Relaxed surfaces of Zr3O (R-3c)

Miller indices refer to the conventional cell with roughly a = 5.6 Å, c = 15.6 Å. A slab's termination, or an adsorbate's site, needn't be the most stable one. Unless it was free, the lattice is the bulk crystal's, which may come from another functional.

A (11-23) slab (12 O and 36 Zr atoms), relaxed in r2SCAN:
48
Lattice="9.7968 0 0 -3.2656 11.8284 0 0 0 22.4514" pbc="T T F"
O 6.559 5.041 7.799
O 0.136 2.694 8.548
Zr 6.725 6.97 8.486
Zr 8.316 1.092 8.645
O -1.562 8.649 8.576
Zr 5.018 1.051 8.674
Zr 1.733 1.159 8.676
Zr 3.334 6.989 8.738
Zr 0.041 7.075 8.677
Zr 8.221 4.224 8.776
Zr 1.557 4.331 9.026
Zr 4.986 4.346 8.967
Zr 3.249 10.239 8.999
Zr 6.618 10.261 9.046
Zr -0.056 10.242 9.053
O 3.305 0.403 10.022
O 1.608 6.308 10.006
Zr 3.371 2.415 11.001
Zr 0.058 2.474 11.012
Zr 6.612 2.544 10.956
Zr -1.68 8.375 10.986
Zr 1.68 8.352 11
Zr 4.877 8.401 11
O 4.898 4.057 11.226
O 3.266 9.971 11.226
Zr -0.058 5.64 11.439
Zr 3.185 5.571 11.495
Zr 6.426 5.699 11.45
Zr 1.654 11.541 11.451
Zr -1.585 11.568 11.466
Zr 4.851 11.591 11.451
O 8.188 1.806 12.445
O 6.492 7.711 12.429
Zr 8.24 3.783 13.425
Zr -0.087 9.682 13.406
Zr 6.588 9.701 13.398
Zr 4.811 3.768 13.485
Zr 3.282 9.704 13.453
Zr 6.463 1.125 13.714
Zr 1.576 3.89 13.676
Zr -0.041 1.04 13.775
Zr -1.733 6.955 13.775
Zr 1.481 7.023 13.806
Zr 4.779 7.063 13.778
O -0.136 5.42 13.903
O -1.703 11.294 13.876
Zr 3.072 1.144 13.966
O 3.238 3.073 14.653

A (11-23) slab with H added as an adsorbate (1 H, 12 O and 36 Zr atoms), relaxed in r2SCAN with the first 31 atoms held:
49
Lattice="9.7968 0 0 -3.2656 11.8284 0 0 0 22.4514" pbc="T T F"
O 6.559 5.041 6.549
Zr 6.725 6.97 7.236
O 0.136 2.694 7.298
O -1.562 8.649 7.326
Zr 5.018 1.051 7.424
Zr 8.316 1.092 7.395
Zr 1.733 1.159 7.426
Zr 0.041 7.075 7.427
Zr 8.221 4.224 7.526
Zr 3.334 6.989 7.488
Zr 4.986 4.346 7.717
Zr 3.249 10.239 7.749
Zr 1.557 4.331 7.776
Zr -0.056 10.242 7.803
Zr 6.618 10.261 7.796
O 3.305 0.403 8.772
O 1.608 6.308 8.756
Zr 6.612 2.544 9.706
Zr -1.68 8.375 9.736
Zr 3.371 2.415 9.751
Zr 0.058 2.474 9.762
Zr 1.68 8.352 9.75
Zr 4.877 8.401 9.75
O 4.898 4.057 9.976
O 3.266 9.971 9.976
Zr -0.058 5.64 10.189
Zr 3.185 5.571 10.245
Zr 6.426 5.699 10.2
Zr 1.654 11.541 10.201
Zr -1.585 11.568 10.216
Zr 4.851 11.591 10.201
O 8.189 1.801 11.202
O 6.487 7.703 11.19
Zr -0.096 9.67 12.134
Zr 6.589 9.707 12.147
Zr 4.81 3.774 12.234
Zr 8.24 3.787 12.169
Zr 3.251 9.7 12.186
Zr 1.583 3.887 12.437
Zr -0.029 1.043 12.525
Zr 6.466 1.119 12.473
Zr -1.734 6.969 12.54
Zr 4.8 7.056 12.518
O -0.135 5.439 12.64
Zr 1.486 6.993 12.594
O -1.692 11.29 12.623
Zr 3.084 1.137 12.72
O 3.243 3.068 13.407
H 3.141 7.965 13.455

A (11-23) slab with H added as an adsorbate (1 H, 12 O and 36 Zr atoms), relaxed in r2SCAN with the first 31 atoms held:
49
Lattice="9.7968 0 0 -3.2656 11.8284 0 0 0 22.4514" pbc="T T F"
O 6.559 5.041 6.549
Zr 6.725 6.97 7.236
O 0.136 2.694 7.298
O -1.562 8.649 7.326
Zr 5.018 1.051 7.424
Zr 8.316 1.092 7.395
Zr 1.733 1.159 7.426
Zr 0.041 7.075 7.427
Zr 8.221 4.224 7.526
Zr 3.334 6.989 7.488
Zr 4.986 4.346 7.717
Zr 3.249 10.239 7.749
Zr 1.557 4.331 7.776
Zr -0.056 10.242 7.803
Zr 6.618 10.261 7.796
O 3.305 0.403 8.772
O 1.608 6.308 8.756
Zr 6.612 2.544 9.706
Zr -1.68 8.375 9.736
Zr 3.371 2.415 9.751
Zr 0.058 2.474 9.762
Zr 1.68 8.352 9.75
Zr 4.877 8.401 9.75
O 4.898 4.057 9.976
O 3.266 9.971 9.976
Zr -0.058 5.64 10.189
Zr 3.185 5.571 10.245
Zr 6.426 5.699 10.2
Zr 1.654 11.541 10.201
Zr -1.585 11.568 10.216
Zr 4.851 11.591 10.201
O 8.184 1.808 11.163
O 6.489 7.709 11.179
Zr -0.079 9.683 12.144
Zr 6.585 9.694 12.15
Zr 4.808 3.751 12.234
Zr 8.237 3.762 12.194
Zr 3.279 9.708 12.203
Zr 1.577 3.888 12.417
Zr 6.473 1.127 12.491
Zr -1.744 6.931 12.524
Zr 1.473 7.017 12.55
Zr 4.775 7.059 12.53
Zr -0.065 1.02 12.553
O -0.14 5.409 12.648
O -1.715 11.309 12.621
Zr 3.07 1.136 12.723
O 3.228 3.072 13.401
H 8.099 2.003 13.574
